Relaxed point defects in InAlB2O6 (R-3)

Each is one defect in a periodic cell, named by the atoms that it adds and removes. Nearby atoms may have rearranged, and its site needn't be the most stable one. Unless it was free, the lattice is the bulk crystal's, which may come from another functional.

One interstitial H atom (Al7B14HIn7O42, net moment 1 μB), relaxed in r2SCAN with the lattice free:
71
Lattice="4.6656 5.4241 4.9698 6.9817 -1.3743 -4.934 -2.3326 6.7154 -4.899" pbc="T T T"
O 6.404 2.546 -6.253
O 3.821 4.234 -6.275
B 4.643 5.354 -6.29
H 1.777 5.903 -6.278
O 4.125 6.608 -6.323
O 6.009 5.173 -6.188
O 6.21 8.264 -6.248
In 4.661 2.696 -4.934
In -2.312 6.722 -4.896
In 6.956 6.679 -4.92
In 2.433 6.878 -4.629
O 2.888 2.772 -3.662
B 4.668 -0.013 -3.636
O 7.944 0.137 -3.645
O 5.457 1.114 -3.649
O 7.578 2.778 -3.588
B 2.34 4.034 -3.552
O 0.968 4.181 -3.62
O -1.534 5.145 -3.573
O 7.782 5.159 -3.564
O 5.227 6.807 -3.563
B 9.354 8.046 -3.556
O 7.979 8.149 -3.611
O 5.527 9.169 -3.646
O 7.581 10.868 -3.581
B 6.997 4.026 -3.548
O 5.623 4.139 -3.55
B -0.011 8.075 -3.502
B 4.717 8.082 -3.5
O 3.156 5.124 -3.445
O 0.54 6.832 -3.433
O 3.361 8.277 -3.399
Al 6.983 1.332 -2.476
Al 2.348 1.353 -2.496
Al 7.055 9.339 -2.534
Al 0.002 5.367 -2.415
Al 4.674 5.364 -2.388
Al 9.328 5.371 -2.436
Al 2.3 9.437 -2.357
O 5.923 10.508 -1.532
O 3.843 1.612 -1.435
O 1.377 2.566 -1.352
B 0.005 2.672 -1.355
B 4.659 2.693 -1.362
O 1.772 -0.117 -1.327
O 6.034 2.541 -1.297
B 9.314 2.69 -1.335
O 8.728 3.936 -1.309
O 1.545 5.593 -1.259
O 6.217 5.602 -1.289
O 10.87 5.588 -1.304
O 8.381 6.618 -1.308
B 2.337 6.723 -1.265
B 7.012 6.727 -1.33
O 1.746 7.971 -1.25
O 6.413 7.97 -1.344
O 1.373 10.669 -1.259
B 4.555 10.749 -1.346
O 4.12 3.959 -1.242
O 3.712 6.611 -1.249
O 3.804 9.635 -1.207
In 2.341 4.02 0.022
In 6.981 4.035 0.016
In 4.704 8.07 0.058
O 3.155 2.467 1.345
O 7.96 5.522 1.332
O 5.267 4.148 1.403
B 4.67 5.391 1.4
O 3.3 5.506 1.371
O 5.467 6.518 1.372
O 2.959 8.179 1.374
